Relaxed point defects in As3P2In5 (C2)

Each is one defect in a periodic cell, named by the atoms that it adds and removes. Nearby atoms may have rearranged, and its site needn't be the most stable one. Unless it was free, the lattice is the bulk crystal's, which may come from another functional.

One P vacancy (As15In25P9, charge +3), relaxed in r2SCAN:
49
Lattice="-6.7373 0 6.7321 -6.7417 0 -6.7361 0.0022 -15.0659 6.7341" pbc="T T T"
In -6.011 -1.53 -4.743
As -8.031 -3.066 -4.055
As -5.356 -0.028 -2.702
In -7.471 -4.645 -2.012
P -2.703 -3.022 -1.343
In -4.641 -1.519 -0.661
In -4.668 -7.527 -0.632
As -6.744 -9.026 -0.021
As -6.669 -3.081 -0.041
In -8.807 -7.535 0.647
In -2.049 -4.56 0.609
In -8.654 -1.873 1.034
P -10.761 -9.024 1.343
P -4.001 -6.037 1.337
P -4.026 -11.989 1.389
P -10.814 -3.071 1.351
In -6.041 -10.491 2.023
In -6.014 -4.649 2.015
As -8.152 -12.002 2.633
As -1.371 -9.025 2.686
As -8.121 -6.036 2.696
In -3.489 -1.783 2.958
In -3.382 -13.46 3.378
In -10.105 -10.384 3.387
In -3.37 -7.462 3.362
In -10.132 -4.494 3.406
As -12.12 -6.061 4.043
As -5.364 -9.026 4.073
As -5.413 -3.057 4.073
In -7.046 -13.234 4.59
In -0.749 -10.55 4.712
In -7.443 -7.564 4.729
In -7.48 -1.553 4.692
P -2.707 -12.055 5.393
P -9.442 -9.007 5.4
P -2.711 -6.059 5.394
In -4.627 -10.512 6.11
In -4.644 -4.587 6.095
In -11.815 -13.193 6.21
As -6.722 -6.041 6.734
As -6.745 -0.032 6.712
As -6.735 -11.996 6.808
In -2.059 -13.563 7.349
In -8.831 -10.476 7.37
P -4.022 -15.053 8.038
In -6.013 -13.634 8.73
In -6.021 -7.585 8.739
As -8.118 -15.031 9.412
As -5.377 -12.006 10.697

One P vacancy (As15In25P9, charge -3), relaxed in r2SCAN:
49
Lattice="-6.7373 0 6.7321 -6.7417 0 -6.7361 0.0022 -15.0659 6.7341" pbc="T T T"
In -6.024 -1.502 -4.735
In -7.42 -4.498 -2.074
P -9.437 -5.977 -1.343
P -2.708 -2.986 -1.349
In -4.658 -7.563 -0.659
In -4.664 -1.466 -0.618
As -6.741 -9.07 0.03
As -6.693 -3.06 0.002
In -8.755 -1.328 0.068
In -8.794 -7.508 0.621
In -2.072 -4.439 0.686
P -10.738 -9.024 1.315
P -4.008 -6.04 1.312
P -10.69 -2.886 1.273
P -3.995 -0.057 1.463
In -6.026 -10.726 2.028
In -6.019 -4.601 1.996
As -8.154 -0.069 2.532
As -1.383 -9.023 2.718
As -8.12 -6.039 2.701
As -1.458 -2.872 2.728
As -8.098 -12.2 2.818
In -3.409 -13.549 3.337
In -10.078 -10.519 3.306
In -10.091 -4.36 3.308
In -3.372 -7.423 3.381
In -3.442 -1.219 3.916
As -5.363 -9.052 4.016
As -12.08 -6.017 4.017
As -5.413 -3.067 4.018
As -5.541 -14.999 4.121
In -0.731 -10.611 4.737
In -7.459 -7.597 4.746
In -7.45 -1.509 4.681
In -7.891 -13.807 5.169
P -2.709 -12.102 5.398
P -9.448 -9.087 5.389
In -10.961 -13.722 5.706
In -4.64 -10.55 6.081
In -4.692 -4.469 6.118
As -13.317 -15 6.644
As -6.707 -11.995 6.757
As -6.758 -6.022 6.757
In -2.028 -13.628 7.406
In -8.83 -10.587 7.431
P -10.777 -12.166 7.973
In -6.024 -13.607 8.735
In -6.014 -7.592 8.744
As -5.391 -12.006 10.742

One P vacancy (As15In25P9, charge +1), relaxed in r2SCAN:
49
Lattice="-6.7373 0 6.7321 -6.7417 0 -6.7361 0.0022 -15.0659 6.7341" pbc="T T T"
In -5.998 -1.455 -4.725
As -8.038 -3.019 -4.074
In -7.457 -4.582 -2.015
P -2.694 -2.976 -1.35
In -4.66 -1.459 -0.718
In -4.658 -7.551 -0.645
As -6.734 -9.066 0.026
As -6.703 -3.004 -0.034
In -8.815 -7.556 0.627
In -2.064 -4.527 0.606
In -8.706 -1.584 0.86
P -4.013 -6.027 1.328
P -10.779 -2.978 1.327
In -6.036 -10.654 2.03
In -6.027 -4.591 1.995
As -1.34 -9.035 2.717
As -8.111 -6.037 2.682
As -8.119 -12.124 2.771
In -3.449 -1.629 3.018
In -10.076 -10.45 3.336
In -3.504 -13.442 3.42
In -3.366 -7.465 3.363
In -10.082 -4.422 3.363
As -5.363 -9.057 4.027
As -12.089 -6.013 4.038
As -5.385 -3.011 4.047
As -5.588 -14.983 4.106
As -12.052 -12.043 4.05
In -0.693 -10.605 4.745
In -7.441 -7.589 4.725
In -7.439 -1.501 4.739
In -7.951 -13.772 4.928
P -2.706 -12.041 5.408
P -9.435 -9.044 5.399
P -2.702 -6.032 5.389
In -11.093 -13.598 5.993
In -4.692 -10.57 6.08
In -4.64 -4.523 6.095
As -13.315 -15.003 6.668
As -6.794 -12.083 6.688
As -6.719 -6.015 6.723
In -1.968 -13.519 7.368
In -8.793 -10.529 7.412
P -4.015 -14.996 8.004
P -10.743 -12.071 8.055
P -4.04 -9.047 8.054
In -6.027 -13.517 8.738
In -6.011 -7.565 8.744
As -8.141 -14.966 9.484

One P vacancy (As15In25P9, charge -1), relaxed in r2SCAN:
49
Lattice="-6.7373 0 6.7321 -6.7417 0 -6.7361 0.0022 -15.0659 6.7341" pbc="T T T"
In -6.027 -1.567 -4.716
As -8.259 -2.802 -3.939
As -5.375 -0.01 -2.684
In -7.488 -4.502 -2.055
P -2.712 -3.052 -1.334
In -4.665 -7.515 -0.671
In -4.645 -1.531 -0.665
As -6.713 -9.088 0.044
As -6.732 -3.013 -0.009
As -0.003 -0.013 0.008
In -8.591 -1.158 0.444
In -8.791 -7.55 0.628
In -2.082 -4.441 0.741
P -10.64 -2.827 1.241
P -10.747 -9.063 1.335
P -4.025 -6.018 1.33
In -6.021 -10.813 1.995
In -6.016 -4.548 2.008
As -1.378 -9.062 2.677
As -8.106 -6.022 2.678
As -8.098 -12.281 2.885
In -3.37 -13.482 3.332
In -10.022 -10.508 3.347
In -10.079 -4.364 3.279
In -3.379 -7.469 3.358
In -3.619 -1.025 3.624
As -12.078 -12.004 4.034
As -5.381 -9.089 3.977
As -12.116 -5.97 3.997
As -5.37 -3.009 4.05
In -0.708 -10.586 4.736
In -7.437 -7.557 4.735
In -7.467 -1.586 4.767
In -7.59 -14.035 5.124
P -2.704 -12.051 5.386
P -9.44 -9.024 5.387
P -2.703 -6.035 5.388
In -11.304 -13.935 5.697
In -4.664 -10.541 6.06
In -4.627 -4.468 6.119
As -6.762 -12.033 6.688
As -6.728 -5.972 6.768
In -2.08 -13.552 7.399
In -8.865 -10.594 7.366
P -10.757 -12.271 7.874
P -4.073 -15.033 8.035
In -6.026 -13.499 8.727
In -6.015 -7.588 8.735
As -8.054 -15.036 9.485

One P vacancy (As15In25P9, charge +2, atomic moments summing to 0.4 μB), relaxed in r2SCAN:
49
Lattice="-6.7373 0 6.7321 -6.7417 0 -6.7361 0.0022 -15.0659 6.7341" pbc="T T T"
In -6.008 -1.536 -4.732
As -8.048 -3.042 -4.043
As -5.387 -0.016 -2.684
In -7.455 -4.616 -2.009
P -2.701 -3.018 -1.343
In -4.642 -1.518 -0.655
In -4.663 -7.53 -0.64
As -6.738 -9.037 0
As -6.701 -3.035 -0.034
In -8.814 -7.539 0.642
In -2.069 -4.536 0.628
In -8.725 -1.664 0.837
P -4.019 -6.027 1.338
P -10.79 -3.031 1.326
In -6.033 -10.564 2.019
In -6.02 -4.593 2.008
As -8.141 -12.042 2.667
As -1.362 -9.036 2.7
As -8.108 -6.029 2.69
In -3.421 -1.617 3.125
In -3.401 -13.458 3.387
In -10.1 -10.412 3.367
In -3.371 -7.461 3.365
In -10.104 -4.455 3.373
As -5.369 -9.04 4.05
As -12.102 -6.037 4.035
As -5.385 -3.024 4.065
In -7.357 -13.489 4.685
In -0.724 -10.575 4.735
In -7.446 -7.569 4.728
In -7.468 -1.556 4.7
P -2.706 -12.053 5.394
P -9.441 -9.025 5.4
P -2.708 -6.045 5.393
In -11.565 -13.393 6.134
In -4.654 -10.541 6.088
In -4.654 -4.558 6.093
As -6.733 -6.026 6.736
As -6.724 -0.025 6.713
As -6.753 -12.039 6.761
In -2.046 -13.55 7.353
In -8.811 -10.506 7.383
P -4.017 -15.042 8.045
P -10.751 -12.028 8.095
P -4.035 -9.035 8.066
In -6.018 -13.605 8.733
In -6.024 -7.576 8.741
As -8.119 -15.022 9.432
As -5.355 -12.026 10.727

One P vacancy (As15In25P9, charge -2, atomic moments summing to 0.5 μB), relaxed in r2SCAN:
49
Lattice="-6.7373 0 6.7321 -6.7417 0 -6.7361 0.0022 -15.0659 6.7341" pbc="T T T"
In -6.029 -1.532 -4.732
As -8.229 -2.84 -3.979
In -7.459 -4.502 -2.068
P -9.44 -6.008 -1.345
P -2.711 -3.019 -1.343
In -4.662 -7.537 -0.665
In -4.656 -1.496 -0.652
As -6.725 -9.084 0.04
As -6.708 -3.042 -0.011
In -8.659 -1.233 0.28
In -8.79 -7.534 0.624
In -2.075 -4.444 0.711
P -10.666 -2.852 1.247
P -10.742 -9.045 1.328
P -4.017 -6.028 1.322
P -4.038 -0.016 1.375
In -6.022 -10.771 2.023
In -6.02 -4.574 2.002
As -8.108 -0.018 2.65
As -1.379 -9.043 2.698
As -8.116 -6.031 2.686
As -8.106 -12.246 2.856
In -3.392 -13.512 3.34
In -10.052 -10.513 3.333
In -10.085 -4.358 3.289
In -3.374 -7.446 3.37
In -3.522 -1.111 3.756
As -12.106 -12.007 4.017
As -5.371 -9.068 4.001
As -12.098 -5.991 4.007
As -5.392 -3.035 4.032
As -5.468 -15.033 4.082
In -0.719 -10.601 4.738
In -7.446 -7.574 4.741
In -7.459 -1.546 4.73
In -7.755 -13.936 5.141
P -2.708 -12.077 5.397
P -9.443 -9.052 5.39
In -11.116 -13.831 5.706
In -4.653 -10.547 6.074
In -4.657 -4.469 6.112
As -13.39 -15.032 6.685
As -6.74 -12.019 6.72
As -6.739 -5.998 6.762
In -2.057 -13.594 7.402
In -8.848 -10.589 7.399
P -10.767 -12.214 7.93
In -6.025 -13.555 8.729
In -6.013 -7.59 8.741

One P vacancy (As15In25P9, charge -4, atomic moments summing to 0.5 μB), relaxed in r2SCAN:
49
Lattice="-6.7373 0 6.7321 -6.7417 0 -6.7361 0.0022 -15.0659 6.7341" pbc="T T T"
In -6.035 -1.529 -4.729
In -10.071 -1.111 -2.86
In -7.427 -4.476 -2.031
P -9.436 -5.986 -1.339
P -2.713 -2.998 -1.34
In -4.651 -7.56 -0.65
In -4.688 -1.466 -0.644
As -6.736 -9.064 0.009
As -6.761 -2.993 0.029
In -8.903 -1.245 0.129
In -8.792 -7.513 0.628
In -2.064 -4.452 0.689
P -10.747 -9.021 1.327
P -4.018 -6.031 1.321
P -10.723 -2.943 1.312
P -4.014 -0.048 1.405
In -6.013 -10.691 2.016
In -6.015 -4.545 2.003
As -8.134 -0.07 2.584
As -1.374 -9.032 2.697
As -8.107 -6.03 2.696
As -1.458 -2.903 2.729
As -8.09 -12.144 2.767
In -3.378 -13.539 3.34
In -10.102 -10.532 3.317
In -10.103 -4.387 3.332
In -3.363 -7.427 3.377
As -5.356 -9.045 4.025
As -12.099 -6.02 4.042
As -5.351 -3.008 4.016
As -5.496 -15.004 4.077
As -12.098 -12.08 4.055
In -0.693 -10.632 4.711
In -7.455 -7.598 4.733
In -7.435 -1.516 4.71
In -7.931 -13.896 5
P -2.704 -12.076 5.393
P -9.445 -9.083 5.386
In -10.918 -13.832 5.839
In -4.663 -10.563 6.098
In -4.69 -4.461 6.102
As -13.357 -15.01 6.681
As -6.725 -12.065 6.682
As -6.753 -6.026 6.74
In -2.053 -13.615 7.395
In -8.798 -10.611 7.403
P -10.768 -12.132 8.001
In -6.028 -13.606 8.724
In -6.017 -7.577 8.746

One As vacancy (As14In25P10, charge +3), relaxed in r2SCAN:
49
Lattice="-6.7373 0 6.7321 -6.7417 0 -6.7361 0.0022 -15.0659 6.7341" pbc="T T T"
In -6.158 -1.891 -5.093
In -7.424 -4.647 -2.021
P -9.462 -0.012 -1.346
In -4.66 -7.542 -0.641
In -4.549 -1.842 -0.275
As -6.732 -15.04 0.016
As -6.736 -9.019 0.011
As -6.799 -3.048 -0.014
In -8.819 -7.537 0.642
In -2.059 -4.601 0.639
In -8.816 -1.482 0.637
P -4.04 -6.035 1.333
P -10.715 -3.055 1.318
In -6.005 -10.52 2.025
In -6.035 -4.599 2.025
As -8.112 -12.008 2.613
As -1.367 -9.037 2.708
As -8.113 -6.038 2.681
As -1.419 -3.058 2.727
As -8.118 -0.038 2.712
In -2.988 -13.153 3.237
In -10.137 -10.428 3.35
In -3.362 -7.446 3.358
In -10.118 -4.496 3.361
In -3.387 -1.424 3.366
As -12.11 -12.051 4.035
As -5.371 -9.003 4.041
As -12.094 -6.063 4.027
As -5.362 -3.019 4.033
In -7.46 -7.559 4.721
In -7.418 -1.563 4.749
In -7.83 -13.256 4.835
In -0.681 -10.549 4.751
P -2.704 -12.026 5.44
P -9.444 -9.03 5.372
P -2.688 -6.051 5.389
P -9.401 -3.055 5.371
In -4.633 -4.562 6.047
In -11.406 -13.549 6.071
In -4.663 -10.481 6.064
As -6.708 -6.035 6.726
As -6.7 -12.019 6.776
In -2.086 -13.586 7.373
In -8.8 -10.47 7.364
P -10.782 -12.01 8.024
P -4.045 -15.055 8.072
P -4.032 -9.035 8.059
In -6.027 -7.592 8.731
In -6.04 -13.61 8.769

One As vacancy (As14In25P10, charge -3), relaxed in r2SCAN:
49
Lattice="-6.7373 0 6.7321 -6.7417 0 -6.7361 0.0022 -15.0659 6.7341" pbc="T T T"
As -8.004 -2.859 -4.109
As -5.422 -0.07 -2.884
In -7.45 -4.483 -2.071
P -2.765 -3.058 -1.327
In -4.686 -1.462 -0.701
In -4.679 -7.549 -0.636
As -6.742 -9.085 -0.008
As -6.744 -2.99 -0.009
In -8.8 -7.552 0.628
In -2.115 -4.468 0.705
In -8.795 -1.462 0.694
P -10.723 -3.051 1.315
In -12.701 -1.337 1.348
P -4.013 -12.006 1.366
P -10.764 -9.067 1.353
P -4.06 -6.029 1.362
In -6.057 -10.635 2.063
In -6.022 -4.474 2.058
As -8.125 -12.199 2.551
As -8.101 -6.018 2.67
As -8.059 -0.073 2.872
In -3.368 -13.49 3.359
In -10.101 -10.607 3.37
In -3.37 -7.479 3.364
In -10.113 -4.431 3.36
In -3.37 -1.392 3.368
As -12.119 -6.028 4.04
As -5.395 -9.031 4.069
As -5.478 -2.863 4.098
As -12.094 -12.201 4.17
In -7.487 -13.664 4.681
In -0.684 -10.641 4.661
In -7.466 -7.539 4.738
P -2.717 -12.018 5.36
P -9.446 -9.055 5.363
P -2.682 -6.025 5.365
In -7.509 -1.344 5.373
P -9.569 -15.012 5.474
In -4.624 -4.464 6.019
In -4.673 -10.579 6.101
In -11.817 -13.797 6.507
As -6.739 -12.11 6.733
As -6.734 -5.966 6.732
In -1.638 -13.804 6.965
In -8.798 -10.564 7.353
P -3.906 -15.022 7.995
In -6.001 -7.554 8.714
In -5.986 -13.674 8.778
As -8.079 -9.029 9.393

One As vacancy (As14In25P10, charge +1), relaxed in r2SCAN:
49
Lattice="-6.7373 0 6.7321 -6.7417 0 -6.7361 0.0022 -15.0659 6.7341" pbc="T T T"
In -5.922 -1.171 -5.162
As -7.933 -2.827 -4.186
As -5.436 -0.009 -2.774
In -7.406 -4.474 -2.103
P -9.392 -5.989 -1.368
P -2.703 -3.031 -1.333
P -9.493 -0.027 -1.316
In -4.667 -1.492 -0.743
In -4.651 -7.508 -0.63
As -6.726 -9.023 0.009
As -6.674 -3.03 -0.018
In -8.806 -7.525 0.644
In -8.766 -1.575 0.588
In -2.02 -4.496 0.689
P -10.779 -2.969 1.304
P -4.067 -0.033 1.311
P -10.755 -9.075 1.387
P -3.974 -6.022 1.356
In -5.99 -10.573 2.002
In -5.997 -4.602 1.99
As -8.114 -6.005 2.688
As -8.075 -12.035 2.768
In -10.149 -4.424 3.329
In -3.274 -1.421 3.336
In -3.441 -13.464 3.426
In -3.331 -7.464 3.386
In -10.169 -10.53 3.46
As -5.361 -9.028 4.047
As -12.11 -6.036 4.023
As -5.271 -3.036 4.026
As -12.111 -12.247 4.235
In -7.505 -1.786 4.395
In -0.636 -10.602 4.738
In -7.467 -7.578 4.716
In -7.476 -13.635 4.799
P -2.694 -12.008 5.39
P -9.452 -9.052 5.42
In -4.688 -10.511 6.11
In -4.636 -4.55 6.114
In -11.615 -13.926 6.373
As -6.725 -6.041 6.728
As -6.721 -12.064 6.774
In -8.835 -10.6 7.378
In -2.407 -13.293 7.522
P -10.8 -12.12 8.076
In -6.028 -7.608 8.733
In -6.034 -13.594 8.808
As -8.152 -15.043 9.402
As -8.099 -9.093 9.429

One As vacancy (As14In25P10, charge -1), relaxed in r2SCAN:
49
Lattice="-6.7373 0 6.7321 -6.7417 0 -6.7361 0.0022 -15.0659 6.7341" pbc="T T T"
In -5.793 -1.117 -5.051
As -7.954 -2.789 -4.166
In -7.431 -4.481 -2.126
P -2.732 -3.01 -1.313
P -9.422 -0.031 -1.327
In -4.657 -7.511 -0.637
In -4.717 -1.545 -0.63
As -6.735 -9.024 -0.006
As -6.747 -3.072 -0.001
In -8.81 -7.505 0.614
In -8.781 -1.553 0.632
In -2.046 -4.468 0.691
P -10.778 -3.002 1.318
P -4.057 -0.034 1.33
P -10.736 -9.092 1.368
P -4.031 -5.974 1.38
In -6.086 -10.638 2.005
In -6.041 -4.479 2.12
As -8.104 -12.293 2.476
As -8.118 -6.01 2.69
In -3.367 -13.402 3.363
In -10.097 -10.684 3.353
In -3.367 -7.472 3.361
In -10.112 -4.397 3.366
In -3.374 -1.447 3.372
As -5.381 -9.071 4.035
As -12.103 -6.022 4.018
As -5.337 -15.041 4.052
As -12.098 -12.287 4.235
As -5.538 -2.79 4.168
In -7.45 -13.603 4.691
In -0.636 -10.639 4.72
In -7.469 -7.593 4.716
In -7.707 -1.134 5.048
P -9.463 -9.09 5.342
P -2.712 -5.966 5.343
P -2.663 -12.044 5.402
In -4.696 -4.462 6.044
In -4.646 -10.568 6.1
In -11.499 -13.96 6.456
As -6.733 -12.059 6.732
As -6.739 -6.035 6.729
In -1.967 -13.986 6.995
In -8.816 -10.554 7.351
P -10.788 -12.04 8.054
In -5.996 -7.603 8.724
In -6.031 -13.613 8.769
As -8.143 -15.051 9.413
As -8.085 -9.069 9.427

One As vacancy (As14In25P10, charge -2, atomic moments summing to 0.5 μB), relaxed in r2SCAN:
49
Lattice="-6.7373 0 6.7321 -6.7417 0 -6.7361 0.0022 -15.0659 6.7341" pbc="T T T"
In -5.885 -1.202 -5.255
As -7.979 -2.821 -4.153
As -5.386 -0.035 -2.803
In -7.441 -4.479 -2.107
P -2.748 -3.03 -1.322
In -4.705 -1.502 -0.672
In -4.669 -7.53 -0.637
As -6.739 -9.056 -0.004
As -6.744 -3.033 -0.009
In -8.806 -7.53 0.622
In -2.083 -4.47 0.689
In -8.778 -1.507 0.668
P -10.752 -3.018 1.309
P -4.024 -12.02 1.353
P -10.752 -9.082 1.363
P -4.044 -6.006 1.37
In -6.069 -10.636 2.035
In -6.027 -4.48 2.084
As -8.114 -12.241 2.52
As -8.113 -6.011 2.678
As -8.102 -0.043 2.798
In -3.37 -13.458 3.363
In -10.1 -10.646 3.368
In -3.369 -7.478 3.363
In -10.115 -4.405 3.359
In -3.371 -1.425 3.368
As -12.11 -6.022 4.028
As -5.391 -9.049 4.053
As -5.504 -2.833 4.131
As -12.103 -12.245 4.206
In -7.454 -13.633 4.685
In -0.668 -10.642 4.698
In -7.471 -7.563 4.726
In -7.586 -1.232 5.241
P -9.473 -15.06 5.436
P -2.702 -12.03 5.378
P -9.456 -9.073 5.354
P -2.696 -5.997 5.353
In -4.657 -4.464 6.032
In -4.666 -10.571 6.104
In -11.604 -13.876 6.465
As -6.738 -12.088 6.737
As -6.735 -6.002 6.73
In -1.848 -13.892 7.006
In -8.803 -10.555 7.354
P -4.001 -15.064 8.033
In -5.999 -7.578 8.721
In -6.025 -13.648 8.779
As -8.08 -9.051 9.414

One As vacancy (As14In25P10, charge -4, atomic moments summing to 0.5 μB), relaxed in r2SCAN:
49
Lattice="-6.7373 0 6.7321 -6.7417 0 -6.7361 0.0022 -15.0659 6.7341" pbc="T T T"
In -6.086 -1.252 -5.327
As -8.031 -2.91 -4.078
As -5.395 -0.077 -2.829
In -7.466 -4.502 -2.049
P -2.712 -3.014 -1.328
In -4.661 -1.46 -0.662
In -4.672 -7.55 -0.645
As -6.74 -9.081 -0.01
As -6.747 -2.992 -0.003
In -8.799 -7.552 0.637
In -2.111 -4.462 0.688
In -8.824 -1.452 0.663
P -10.765 -9.061 1.338
P -4.057 -6.032 1.346
P -10.781 -2.996 1.332
In -6.032 -10.656 2.04
In -6.014 -4.483 2.058
As -8.119 -12.174 2.564
As -8.114 -6.009 2.677
As -8.079 -0.07 2.818
In -3.368 -13.491 3.354
In -10.085 -10.579 3.36
In -3.372 -7.469 3.362
In -10.114 -4.379 3.364
In -3.376 -1.415 3.374
As -12.111 -6.017 4.04
As -12.085 -12.147 4.125
As -5.385 -9.04 4.053
As -5.475 -2.891 4.096
In -7.458 -13.664 4.672
In -0.702 -10.654 4.674
In -7.457 -7.545 4.732
In -7.412 -1.245 5.335
P -9.537 -15.012 5.429
P -2.691 -12.077 5.399
P -9.44 -9.05 5.372
P -2.702 -6.033 5.386
In -4.643 -10.599 6.084
In -4.633 -4.448 6.052
In -11.864 -13.869 6.37
As -6.734 -12.097 6.726
As -6.733 -5.979 6.736
In -1.591 -13.898 7.072
In -8.817 -10.585 7.36
P -3.933 -15.026 8.041
P -10.767 -12.063 8.046
In -6.004 -7.559 8.725
In -6.007 -13.664 8.776
As -8.089 -9.036 9.4

One In vacancy (As15In24P10, charge -3), loosely relaxed in r2SCAN:
49
Lattice="-6.7373 0 6.7321 -6.7417 0 -6.7361 0.0022 -15.0659 6.7341" pbc="T T T"
In -5.975 -1.418 -4.601
As -8.101 -2.967 -4.044
In -7.452 -4.521 -2.011
P -2.721 -2.987 -1.345
In -4.682 -1.376 -0.749
In -4.644 -7.571 -0.645
As -6.743 -15.054 0.018
As -6.735 -9.064 0.005
As -6.726 -2.971 -0.005
In -8.815 -7.556 0.623
In -8.852 -1.431 0.567
In -2.069 -4.479 0.655
P -4.025 -6.025 1.331
P -10.784 -2.983 1.344
In -6.108 -10.707 2.022
In -6.02 -4.531 1.992
As -8.101 -6.03 2.682
As -8.001 -12.253 2.962
In -9.996 -10.565 3.312
In -3.456 -13.559 3.393
In -3.373 -7.484 3.359
In -10.097 -4.419 3.354
In -3.337 -1.309 3.451
As -12.094 -12.069 4.013
As -5.363 -9.077 4.028
As -12.105 -6.027 4.045
As -5.354 -2.986 4.032
As -5.645 -14.816 4.151
In -0.707 -10.623 4.711
In -7.441 -7.612 4.72
In -7.448 -1.509 4.724
P -9.261 -14.918 5.362
P -2.709 -12.062 5.401
P -9.434 -9.078 5.387
P -2.71 -6.019 5.386
In -11.336 -13.631 6.064
In -4.765 -10.65 6.122
In -4.678 -4.49 6.093
As -6.812 -12.304 6.38
As -6.743 -6.029 6.735
In -8.69 -10.696 7.314
In -2.043 -13.467 7.481
P -4.024 -15.053 8.07
P -10.757 -12.067 8.062
P -4.023 -9.071 8.059
In -6.05 -13.513 8.61
In -6.012 -7.605 8.752
As -8.106 -15.049 9.409
As -8.108 -9.079 9.383

One In vacancy (As15In24P10, charge -2, atomic moments summing to 0.5 μB), relaxed in r2SCAN:
49
Lattice="-6.7373 0 6.7321 -6.7417 0 -6.7361 0.0022 -15.0659 6.7341" pbc="T T T"
In -6.021 -1.414 -4.606
As -8.116 -2.962 -4.021
In -7.448 -4.525 -2
P -2.725 -2.989 -1.332
In -4.64 -7.564 -0.65
In -4.678 -1.386 -0.725
As -6.767 -15.036 0.028
As -6.727 -9.059 -0.015
As -6.741 -2.954 0.002
In -8.809 -7.551 0.613
In -8.887 -1.439 0.56
In -2.067 -4.478 0.662
P -4.024 -6.017 1.327
P -10.809 -2.977 1.371
P -4.004 -0.008 1.362
In -6.119 -10.7 2.003
In -6.031 -4.538 1.986
As -8.114 -6.03 2.682
As -7.998 -12.242 2.978
In -9.99 -10.564 3.275
In -3.356 -7.481 3.342
In -3.435 -13.541 3.392
In -10.11 -4.423 3.365
In -3.353 -1.331 3.483
As -12.072 -12.072 4.004
As -5.356 -9.069 3.999
As -12.112 -6.034 4.042
As -5.374 -2.999 4.036
As -5.606 -14.81 4.179
In -0.683 -10.625 4.697
In -7.437 -7.608 4.711
In -7.457 -1.517 4.734
P -9.259 -14.93 5.359
P -2.681 -12.057 5.397
P -9.441 -9.078 5.351
P -2.709 -6.017 5.382
In -11.336 -13.665 6.048
In -4.699 -10.608 6.074
In -4.678 -4.49 6.101
As -6.739 -12.236 6.483
As -6.747 -6.027 6.729
In -8.764 -10.679 7.277
In -2.051 -13.463 7.496
P -10.777 -12.085 8.042
P -4.027 -9.057 8.045
In -6.027 -13.591 8.656
In -6.018 -7.602 8.738
As -8.116 -15.064 9.407
As -8.1 -9.099 9.362

One interstitial P atom (As15In25P11, charge +1), loosely relaxed in r2SCAN:
51
Lattice="-6.7373 0 6.7321 -6.7417 0 -6.7361 0.0022 -15.0659 6.7341" pbc="T T T"
In -5.956 -1.507 -4.734
As -8.042 -2.986 -4.018
As -5.507 -6.135 -2.646
In -7.52 -4.567 -1.99
P -2.743 -2.999 -1.231
In -4.667 -7.613 -0.636
In -4.67 -1.429 -0.595
As -6.752 -9.057 0.005
As -6.785 -3.039 0.033
In -8.819 -7.556 0.618
In -8.809 -1.191 0.57
In -2.024 -4.504 0.711
P -10.765 -9.042 1.335
P -3.916 -6.119 1.309
P -10.65 -3.097 1.302
P -8.501 -3.729 1.715
In -6.027 -10.589 2.006
In -5.793 -4.648 2.063
As -8.099 -12.059 2.641
As -8.14 -6.006 2.647
In -10.084 -10.472 3.346
In -3.317 -1.41 3.34
In -3.377 -13.424 3.391
In -3.342 -7.514 3.379
In -10.302 -4.511 3.646
As -12.102 -12.005 4.048
As -5.38 -9.038 4.035
As -5.289 -3.021 4.037
As -5.357 -15.043 4.054
In -7.493 -1.676 4.555
In -7.425 -13.536 4.692
In -0.718 -10.585 4.718
In -7.439 -7.567 4.77
P -9.478 -14.943 5.293
P -2.701 -12.036 5.413
P -9.428 -9.054 5.372
P -2.725 -6.064 5.384
In -11.482 -13.538 6.083
In -4.662 -10.534 6.092
In -4.65 -4.553 6.071
As -6.744 -0.097 6.634
As -6.729 -12.035 6.728
As -6.725 -6.007 6.751
In -2.023 -13.598 7.342
In -8.827 -10.576 7.351
P -4.019 -15.021 8.098
P -10.788 -12.063 8.062
In -6.038 -7.624 8.706
In -5.989 -13.532 8.755
As -8.087 -14.964 9.446
As -8.108 -9.085 9.399

One interstitial P atom (As15In25P11, charge +3), loosely relaxed in r2SCAN:
51
Lattice="-6.7373 0 6.7321 -6.7417 0 -6.7361 0.0022 -15.0659 6.7341" pbc="T T T"
In -6.067 -1.479 -4.744
As -5.359 -0.003 -2.702
In -7.36 -4.551 -2.163
P -2.71 -2.986 -1.292
P -9.411 -5.916 -1.173
In -4.658 -7.571 -0.609
In -4.619 -1.427 -0.646
As -6.696 -9.1 -0.016
As -6.812 -3.055 -0.001
P -8.869 -4.521 0.619
In -2.092 -4.525 0.643
In -8.786 -1.31 0.632
In -8.785 -7.734 0.669
P -10.625 -3.138 1.258
P -4.004 -6.045 1.355
In -6.013 -10.624 2.006
In -5.927 -4.565 2.041
As -8.123 -5.99 2.623
As -1.366 -2.995 2.637
As -8.105 -12.051 2.686
As -1.338 -9.047 2.726
In -3.375 -7.529 3.328
In -3.37 -13.449 3.374
In -10.109 -10.499 3.378
In -3.332 -1.382 3.364
In -10.161 -4.45 3.519
As -12.107 -12.055 4.033
As -5.372 -9.054 4.05
As -12.095 -6.108 4.042
As -5.379 -2.934 3.994
In -7.441 -13.566 4.715
In -0.711 -10.64 4.726
In -7.476 -1.51 4.723
In -7.46 -7.664 4.764
P -9.449 -15.011 5.358
P -2.711 -12.064 5.404
P -9.461 -9.064 5.398
In -4.897 -4.524 5.966
In -11.391 -13.513 6.083
In -4.669 -10.584 6.098
As -13.454 -15.039 6.698
As -6.738 -12.052 6.742
As -6.809 -6.074 6.742
In -2.066 -13.555 7.384
In -8.803 -10.551 7.392
P -4.032 -15.051 8.088
P -10.753 -12.051 8.077
P -4.048 -9.098 8.08
In -6.011 -13.576 8.745
In -6.002 -7.621 8.727
As -8.099 -15.016 9.458
